Relaxed structures: Pnnm FeP2(010) on P63/mmc MoTe2(0001)

6 cells of FeP2(010) on 7 of MoTe2(0001), with [103] along [5-4-10]; the film is strained by −0.1% and −4.6% in the plane and +1.2% along its normal. The learned potential PET-MAD placed the film on the substrate, for up to three pairs of terminations. DFT then relaxed up to 6 Å on each side of the interface, with the rest of the substrate held and the rest of the film rigid, and the same atoms of each slab alone.

The interface (48 Fe, 28 Mo, 96 P and 56 Te atoms), relaxed in r2SCAN+rVV10:
228
Lattice="-1.7729 9.2123 0 -7.0916 -6.1415 0 0 0 64" pbc="T T F"
Te -7.097 -2.047 7.336
Te -3.551 -2.047 7.336
Te -5.324 1.024 7.336
Te -1.778 1.024 7.336
Te -7.097 4.094 7.336
Te -3.551 4.094 7.336
Te -1.778 7.165 7.336
Mo -7.099 -4.094 9.125
Mo -5.326 -1.023 9.125
Mo -1.78 -1.023 9.125
Mo -7.099 2.048 9.125
Mo -3.553 2.048 9.125
Mo -5.326 5.119 9.125
Mo -1.78 5.119 9.125
Te -7.098 -2.047 10.919
Te -3.552 -2.047 10.919
Te -5.325 1.023 10.919
Te -1.779 1.023 10.919
Te -7.098 4.094 10.919
Te -3.552 4.094 10.919
Te -1.779 7.165 10.919
Te -7.092 -4.094 14.397
Te -5.319 -1.024 14.397
Te -1.773 -1.024 14.397
Te -7.092 2.047 14.397
Te -3.546 2.047 14.397
Te -5.319 5.118 14.397
Te -1.773 5.118 14.397
Mo -7.092 -2.047 16.192
Mo -3.546 -2.047 16.192
Mo -5.319 1.024 16.192
Mo -1.773 1.024 16.192
Mo -7.092 4.094 16.192
Mo -3.546 4.094 16.192
Mo -1.773 7.165 16.192
Te -7.092 -4.094 17.988
Te -5.319 -1.024 17.988
Te -1.773 -1.024 17.988
Te -7.092 2.047 17.988
Te -3.546 2.047 17.988
Te -5.319 5.118 17.988
Te -1.773 5.118 17.988
Te -7.092 -2.047 21.517
Te -3.546 -2.047 21.517
Te -5.319 1.024 21.517
Te -1.773 1.024 21.517
Te -7.092 4.094 21.517
Te -3.546 4.094 21.517
Te -1.773 7.165 21.517
Mo -7.092 -4.094 23.312
Mo -5.319 -1.024 23.312
Mo -1.773 -1.024 23.312
Mo -7.092 2.047 23.312
Mo -3.546 2.047 23.312
Mo -5.319 5.118 23.312
Mo -1.773 5.118 23.312
Te -7.092 -2.047 25.108
Te -3.546 -2.047 25.108
Te -5.319 1.024 25.108
Te -1.773 1.024 25.108
Te -7.092 4.094 25.108
Te -3.546 4.094 25.108
Te -1.773 7.165 25.108
Te -7.087 -4.079 28.498
Te -5.307 -1.022 28.474
Te -1.73 -1.013 28.497
Te -3.503 2.044 28.478
Te -7.095 2.058 28.484
Te -5.288 5.109 28.465
Te -1.74 5.137 28.501
Mo -3.514 -2.049 30.242
Mo -5.301 1.045 30.243
Mo -7.074 -2.041 30.293
Mo -1.751 1.023 30.306
Mo -7.076 4.111 30.262
Mo -3.509 4.088 30.264
Mo -1.753 7.169 30.314
Te -5.267 -0.999 32.015
Te -5.283 5.115 32.02
Te -7.055 -4.082 32.094
Te -1.784 -1.039 32.091
Te -7.049 2.083 32.058
Te -3.55 2.05 32.059
Te -1.755 5.109 32.105
P -3.892 -3.164 35.309
P -5.667 -1.171 35.337
P -0.283 -0.125 35.289
P -7.411 0.881 35.297
P -2.055 1.897 35.295
P -3.858 3.963 35.286
Fe -1.813 3.937 36.25
Fe -3.598 5.99 36.248
Fe -7.115 -4.242 36.265
Fe -3.589 -1.166 36.267
Fe -5.359 0.873 36.257
Fe -7.119 2.924 36.258
P -5.021 -4.213 36.899
P -6.809 -2.171 36.925
P -1.479 -1.14 36.873
P -3.25 0.911 36.882
P -5.017 2.953 36.881
P -1.488 6.018 36.889
P -5.917 0.388 38.246
P -0.594 1.411 38.248
P -7.686 2.434 38.244
P -2.371 3.46 38.242
P -4.145 5.508 38.242
P -4.145 -1.655 38.253
Fe -4.424 -3.694 39.003
Fe -6.202 -1.649 39.011
Fe -0.878 -0.623 38.994
Fe -7.974 0.4 38.998
Fe -2.651 1.425 38.996
Fe -4.423 3.472 38.996
P -2.939 6.552 39.749
P -6.481 -3.686 39.758
P -2.935 -0.611 39.754
P -4.708 1.434 39.751
P -6.481 3.48 39.752
P -1.167 4.505 39.754
P -3.832 -3.179 41.078
P -5.605 -1.132 41.078
P -0.286 -0.108 41.078
P -7.378 0.915 41.078
P -2.059 1.939 41.078
P -3.832 3.986 41.078
Fe -7.085 -4.207 41.836
Fe -3.539 -1.136 41.836
Fe -5.312 0.911 41.836
Fe -7.085 2.958 41.836
Fe -1.766 3.982 41.836
Fe -3.539 6.029 41.836
P -5.021 -4.21 42.599
P -6.794 -2.163 42.599
P -1.475 -1.139 42.599
P -3.248 0.908 42.599
P -5.021 2.955 42.599
P -1.475 6.026 42.599
P -4.135 -1.648 43.921
P -5.908 0.399 43.921
P -0.589 1.423 43.921
P -7.681 2.446 43.921
P -2.362 3.47 43.921
P -4.135 5.517 43.921
Fe -4.425 -3.693 44.683
Fe -6.198 -1.646 44.683
Fe -0.879 -0.623 44.683
Fe -7.971 0.401 44.683
Fe -2.652 1.425 44.683
Fe -4.425 3.472 44.683
P -6.489 -3.692 45.441
P -2.943 -0.621 45.441
P -4.716 1.426 45.441
P -6.489 3.473 45.441
P -1.17 4.497 45.441
P -2.943 6.544 45.441
P -3.832 -3.179 46.766
P -5.605 -1.132 46.766
P -0.286 -0.108 46.766
P -7.378 0.915 46.766
P -2.059 1.939 46.766
P -3.832 3.986 46.766
Fe -7.085 -4.207 47.524
Fe -3.539 -1.136 47.524
Fe -5.312 0.911 47.524
Fe -7.085 2.958 47.524
Fe -1.766 3.982 47.524
Fe -3.539 6.029 47.524
P -5.021 -4.21 48.287
P -6.794 -2.163 48.287
P -1.475 -1.139 48.287
P -3.248 0.908 48.287
P -5.021 2.955 48.287
P -1.475 6.026 48.287
P -4.135 -1.648 49.608
P -5.908 0.399 49.608
P -0.589 1.423 49.608
P -7.681 2.446 49.608
P -2.362 3.47 49.608
P -4.135 5.517 49.608
Fe -4.425 -3.693 50.371
Fe -6.198 -1.646 50.371
Fe -0.879 -0.623 50.371
Fe -7.971 0.401 50.371
Fe -2.652 1.425 50.371
Fe -4.425 3.472 50.371
P -6.489 -3.692 51.129
P -2.943 -0.621 51.129
P -4.716 1.426 51.129
P -6.489 3.473 51.129
P -1.17 4.497 51.129
P -2.943 6.544 51.129
P -3.823 -3.174 52.437
P -5.596 -1.127 52.437
P -0.278 -0.103 52.437
P -7.369 0.92 52.437
P -2.05 1.944 52.437
P -3.823 3.991 52.437
Fe -7.089 -4.212 53.187
Fe -3.544 -1.141 53.187
Fe -5.317 0.906 53.187
Fe -7.089 2.953 53.187
Fe -1.771 3.977 53.187
Fe -3.544 6.024 53.187
P -5.029 -4.219 53.946
P -6.802 -2.172 53.946
P -1.484 -1.148 53.946
P -3.256 0.899 53.946
P -5.029 2.946 53.946
P -1.484 6.017 53.946
P -4.174 -1.684 55.277
P -5.947 0.363 55.277
P -0.628 1.386 55.277
P -7.72 2.41 55.277
P -2.401 3.433 55.277
P -4.174 5.481 55.277
Fe -4.485 -3.747 55.933
Fe -6.258 -1.7 55.933
Fe -0.94 -0.676 55.933
Fe -8.031 0.347 55.933
Fe -2.712 1.371 55.933
Fe -4.485 3.418 55.933
P -6.546 -3.738 56.858
P -3 -0.667 56.858
P -4.773 1.38 56.858
P -6.546 3.427 56.858
P -1.227 4.451 56.858
P -3 6.498 56.858

The strained slab of Pnnm FeP2(010) alone (48 Fe and 96 P atoms), relaxed in r2SCAN+rVV10:
144
Lattice="-1.7729 9.2123 0 -7.0916 -6.1415 0 0 0 34.56" pbc="T T F"
P -3.84 -3.192 6.468
P -5.612 -1.146 6.468
P -0.293 -0.122 6.468
P -7.386 0.902 6.468
P -2.067 1.926 6.468
P -3.839 3.972 6.468
Fe -7.109 -4.235 7.436
Fe -3.563 -1.164 7.436
Fe -5.336 0.883 7.436
Fe -7.109 2.93 7.436
Fe -1.79 3.954 7.436
Fe -3.563 6.001 7.436
P -5.001 -4.2 8.065
P -6.774 -2.153 8.065
P -1.455 -1.129 8.065
P -3.228 0.918 8.065
P -5.001 2.965 8.065
P -1.455 6.036 8.065
P -4.118 -1.645 9.426
P -5.891 0.402 9.426
P -0.572 1.426 9.426
P -7.664 2.45 9.426
P -2.345 3.473 9.426
P -4.118 5.52 9.426
Fe -4.401 -3.681 10.175
Fe -6.173 -1.633 10.175
Fe -0.855 -0.61 10.175
Fe -7.946 0.414 10.175
Fe -2.628 1.437 10.175
Fe -4.401 3.485 10.175
P -6.458 -3.671 10.93
P -2.912 -0.6 10.93
P -4.685 1.447 10.93
P -6.457 3.495 10.93
P -1.139 4.518 10.93
P -2.912 6.565 10.93
P -3.807 -3.166 12.255
P -5.58 -1.119 12.255
P -0.262 -0.096 12.255
P -7.353 0.928 12.255
P -2.034 1.952 12.255
P -3.807 3.999 12.255
Fe -7.06 -4.194 13.013
Fe -3.514 -1.124 13.013
Fe -5.287 0.924 13.013
Fe -7.06 2.971 13.013
Fe -1.742 3.994 13.013
Fe -3.514 6.041 13.013
P -4.997 -4.197 13.776
P -6.769 -2.15 13.776
P -1.451 -1.127 13.776
P -3.224 0.92 13.776
P -4.997 2.968 13.776
P -1.451 6.038 13.776
P -4.111 -1.636 15.098
P -5.883 0.411 15.098
P -0.565 1.435 15.098
P -7.656 2.459 15.098
P -2.338 3.482 15.098
P -4.111 5.529 15.098
Fe -4.4 -3.681 15.86
Fe -6.173 -1.634 15.86
Fe -0.855 -0.61 15.86
Fe -7.946 0.414 15.86
Fe -2.627 1.437 15.86
Fe -4.4 3.484 15.86
P -6.465 -3.679 16.618
P -2.919 -0.609 16.618
P -4.692 1.439 16.618
P -6.465 3.486 16.618
P -1.146 4.509 16.618
P -2.919 6.557 16.618
P -3.807 -3.166 17.942
P -5.58 -1.119 17.942
P -0.262 -0.096 17.942
P -7.353 0.928 17.942
P -2.034 1.952 17.942
P -3.807 3.999 17.942
Fe -7.06 -4.194 18.7
Fe -3.514 -1.124 18.7
Fe -5.287 0.924 18.7
Fe -7.06 2.971 18.7
Fe -1.742 3.994 18.7
Fe -3.514 6.041 18.7
P -4.997 -4.197 19.464
P -6.769 -2.15 19.464
P -1.451 -1.127 19.464
P -3.224 0.92 19.464
P -4.997 2.968 19.464
P -1.451 6.038 19.464
P -4.111 -1.636 20.785
P -5.883 0.411 20.785
P -0.565 1.435 20.785
P -7.656 2.459 20.785
P -2.338 3.482 20.785
P -4.111 5.529 20.785
Fe -4.4 -3.681 21.547
Fe -6.173 -1.634 21.547
Fe -0.855 -0.61 21.547
Fe -7.946 0.414 21.547
Fe -2.627 1.437 21.547
Fe -4.4 3.484 21.547
P -6.465 -3.679 22.305
P -2.919 -0.609 22.305
P -4.692 1.439 22.305
P -6.465 3.486 22.305
P -1.146 4.509 22.305
P -2.919 6.557 22.305
P -3.799 -3.161 23.613
P -5.572 -1.114 23.613
P -0.253 -0.091 23.613
P -7.345 0.933 23.613
P -2.026 1.957 23.613
P -3.799 4.004 23.613
Fe -7.065 -4.2 24.364
Fe -3.519 -1.129 24.364
Fe -5.292 0.918 24.364
Fe -7.065 2.966 24.364
Fe -1.746 3.989 24.364
Fe -3.519 6.036 24.364
P -5.005 -4.207 25.123
P -6.778 -2.16 25.123
P -1.459 -1.136 25.123
P -3.232 0.911 25.123
P -5.005 2.958 25.123
P -1.459 6.029 25.123
P -4.15 -1.672 26.454
P -5.923 0.375 26.454
P -0.604 1.399 26.454
P -7.696 2.422 26.454
P -2.377 3.446 26.454
P -4.15 5.493 26.454
Fe -4.461 -3.735 27.11
Fe -6.234 -1.687 27.11
Fe -0.915 -0.664 27.11
Fe -8.007 0.36 27.11
Fe -2.688 1.383 27.11
Fe -4.461 3.43 27.11
P -6.521 -3.725 28.035
P -2.976 -0.655 28.035
P -4.749 1.393 28.035
P -6.521 3.44 28.035
P -1.203 4.463 28.035
P -2.976 6.511 28.035
